Relaxed structures from a DFT study of these cases:
- pseudomorphic V on Fe(110)
- V (Im-3m)

They can include metastable forms and reference structures, such as a clean host or a free molecule. Learned potentials proposed many of the starting structures, and made any amorphous part.

Whole layers (Fe8V, net moment 20.8 μB), relaxed in r2SCAN+rVV10 with the first 2 atoms held:
9
Lattice="2.4723 0 0 1.6482 2.3309 0 0 0 36.1" pbc="T T F"
Fe 0 0 2
Fe 0.824 1.165 4.019
Fe 2.471 0.001 6.035
Fe 3.293 1.167 8.053
Fe 2.468 0.001 10.073
Fe 3.29 1.167 12.091
Fe 2.465 0.002 14.102
Fe 3.289 1.167 16.115
V 2.465 0.002 18.171

Whole layers (Fe8V, net moment 17 μB), relaxed in PBEsol with the first 2 atoms held:
9
Lattice="2.4133 0 0 1.6088 2.2752 0 0 0 35.2376" pbc="T T F"
Fe 0 0 1.952
Fe 0.804 1.138 3.923
Fe 2.413 0.001 5.897
Fe 3.217 1.139 7.858
Fe 2.412 0.002 9.824
Fe 3.216 1.14 11.797
Fe 2.411 0.003 13.776
Fe 3.215 1.142 15.757
V 2.409 0.005 17.773

Whole layers (Fe8V, net moment 17.5 μB), relaxed in rev-vdW-DF2 with the first 2 atoms held:
9
Lattice="2.436 0 0 1.624 2.2967 0 0 0 35.5701" pbc="T T F"
Fe 0 0 1.971
Fe 0.812 1.148 3.96
Fe 4.059 2.296 5.957
Fe 3.246 1.147 7.936
Fe 4.058 2.295 9.92
Fe 3.245 1.146 11.912
Fe 4.056 2.294 13.911
Fe 3.243 1.145 15.91
V 4.055 2.292 17.939

Whole layers (Fe8V, net moment 18.3 μB), relaxed in RPBE with the first 2 atoms held:
9
Lattice="2.4775 0 0 1.6517 2.3358 0 0 0 36.1758" pbc="T T F"
Fe 0 0 2.004
Fe 0.826 1.168 4.027
Fe 2.477 0.001 6.066
Fe 3.302 1.169 8.086
Fe 2.476 0.001 10.105
Fe 3.301 1.17 12.133
Fe 2.474 0.003 14.17
Fe 3.299 1.171 16.208
V 2.473 0.003 18.266

Whole layers (Fe8V2, net moment 20.3 μB), relaxed in r2SCAN+rVV10 with the first 2 atoms held:
10
Lattice="2.4723 0 0 1.6482 2.3309 0 0 0 36.1" pbc="T T F"
Fe 0 0 2
Fe 0.824 1.165 4.019
Fe 1.648 2.331 6.035
Fe 0.825 1.165 8.054
Fe 1.649 2.33 10.072
Fe 0.825 1.164 12.092
Fe 1.649 2.33 14.103
Fe 0.825 1.165 16.102
V 2.473 0.001 18.167
V 3.296 1.167 20.302

Whole layers (Fe8V2, net moment 16.7 μB), relaxed in PBEsol with the first 2 atoms held:
10
Lattice="2.4133 0 0 1.6088 2.2752 0 0 0 35.2376" pbc="T T F"
Fe 0 0 1.952
Fe 0.804 1.138 3.923
Fe 2.412 0.002 5.897
Fe 3.215 1.141 7.858
Fe 2.409 0.005 9.826
Fe 3.212 1.145 11.798
Fe 2.406 0.008 13.777
Fe 3.209 1.147 15.748
V 2.405 0.011 17.776
V 3.209 1.149 19.965

Whole layers (Fe8V2, net moment 17.1 μB), relaxed in rev-vdW-DF2 with the first 2 atoms held:
10
Lattice="2.436 0 0 1.624 2.2967 0 0 0 35.5701" pbc="T T F"
Fe 0 0 1.971
Fe 0.812 1.148 3.96
Fe 2.435 0 5.956
Fe 3.246 1.149 7.936
Fe 2.432 0.001 9.921
Fe 3.243 1.15 11.912
Fe 2.43 0.002 13.912
Fe 3.24 1.151 15.9
V 2.427 0.005 17.94
V 3.239 1.153 20.137

Whole layers (Fe8V2, net moment 17.9 μB), relaxed in RPBE with the first 2 atoms held:
10
Lattice="2.4775 0 0 1.6517 2.3358 0 0 0 36.1758" pbc="T T F"
Fe 0 0 2.004
Fe 0.826 1.168 4.027
Fe 1.651 2.335 6.066
Fe 0.825 1.167 8.086
Fe 1.651 2.335 10.107
Fe 0.825 1.166 12.133
Fe 1.651 2.333 14.17
Fe 0.825 1.165 16.197
V 1.651 2.332 18.268
V 0.825 1.163 20.483

Whole layers (Fe8V3, net moment 20.1 μB), relaxed in r2SCAN+rVV10 with the first 2 atoms held:
11
Lattice="2.4723 0 0 1.6482 2.3309 0 0 0 36.1" pbc="T T F"
Fe 0 0 2
Fe 0.824 1.165 4.019
Fe 2.472 0 6.036
Fe 3.296 1.165 8.055
Fe 2.471 0 10.073
Fe 3.294 1.165 12.093
Fe 2.468 0 14.107
Fe 3.291 1.165 16.107
V 4.114 2.329 18.178
V 3.289 1.163 20.347
V 4.113 2.329 22.502

Whole layers (Fe8V3, net moment 16.6 μB), relaxed in PBEsol with the first 2 atoms held:
11
Lattice="2.4133 0 0 1.6088 2.2752 0 0 0 35.2376" pbc="T T F"
Fe 0 0 1.952
Fe 0.804 1.138 3.923
Fe 1.609 2.274 5.897
Fe 0.806 1.136 7.858
Fe 1.611 2.273 9.826
Fe 0.807 1.135 11.797
Fe 1.611 2.272 13.777
Fe 0.807 1.134 15.746
V 1.611 2.271 17.784
V 0.807 1.134 20.002
V 1.612 2.271 22.2

Whole layers (Fe8V3, net moment 17.1 μB), relaxed in rev-vdW-DF2 with the first 2 atoms held:
11
Lattice="2.436 0 0 1.624 2.2967 0 0 0 35.5701" pbc="T T F"
Fe 0 0 1.971
Fe 0.812 1.148 3.96
Fe 0.001 0 5.956
Fe 0.813 1.148 7.936
Fe 1.626 2.296 9.921
Fe 0.814 1.148 11.911
Fe 1.627 2.296 13.911
Fe 0.815 1.147 15.899
V 0.004 0 17.95
V 0.817 1.148 20.173
V 1.629 2.296 22.378

Whole layers (Fe8V3, net moment 17.9 μB), relaxed in RPBE with the first 2 atoms held:
11
Lattice="2.4775 0 0 1.6517 2.3358 0 0 0 36.1758" pbc="T T F"
Fe 0 0 2.004
Fe 0.826 1.168 4.027
Fe 0 0 6.067
Fe 3.303 1.168 8.088
Fe 2.477 0 10.109
Fe 3.302 1.168 12.134
Fe 2.476 0 14.173
Fe 3.301 1.168 16.201
V 4.128 2.335 18.284
V 0.824 1.165 20.529
V 1.65 2.334 22.75

Whole layers (Fe8V, net moment 16 μB), relaxed in r2SCAN+rVV10 with the first 2 atoms held:
9
Lattice="2.4723 0 0 1.6482 2.3309 0 0 0 36.1" pbc="T T F"
Fe 0 0 2
Fe 0.824 1.165 4.019
Fe 2.472 0 6.035
Fe 0.824 1.165 8.053
Fe 1.649 2.33 10.068
Fe 0.825 1.164 12.083
Fe 1.65 2.33 14.084
V 0.826 1.164 16.16
Fe 1.649 2.329 18.181

Whole layers (Fe8V, net moment 13.1 μB), relaxed in PBEsol with the first 2 atoms held:
9
Lattice="2.4133 0 0 1.6088 2.2752 0 0 0 35.2376" pbc="T T F"
Fe 0 0 1.952
Fe 0.804 1.138 3.923
Fe 2.413 0.001 5.896
Fe 3.216 1.139 7.854
Fe 2.411 0.002 9.825
Fe 3.215 1.139 11.803
Fe 2.41 0.002 13.779
V 3.214 1.14 15.813
Fe 2.41 0.002 17.778

Whole layers (Fe8V, net moment 13.4 μB), relaxed in rev-vdW-DF2 with the first 2 atoms held:
9
Lattice="2.436 0 0 1.624 2.2967 0 0 0 35.5701" pbc="T T F"
Fe 0 0 1.971
Fe 0.812 1.148 3.96
Fe 1.624 2.296 5.955
Fe 0.811 1.147 7.932
Fe 4.059 2.296 9.921
Fe 3.246 1.147 11.917
Fe 4.057 2.295 13.912
V 3.244 1.147 15.957
Fe 4.056 2.295 17.939

Whole layers (Fe8V, net moment 14.1 μB), relaxed in RPBE with the first 2 atoms held:
9
Lattice="2.4775 0 0 1.6517 2.3358 0 0 0 36.1758" pbc="T T F"
Fe 0 0 2.004
Fe 0.826 1.168 4.027
Fe 2.476 0.001 6.065
Fe 3.301 1.17 8.086
Fe 2.474 0.003 10.111
Fe 3.3 1.171 12.148
Fe 2.473 0.004 14.179
V 3.299 1.172 16.261
Fe 2.472 0.004 18.279
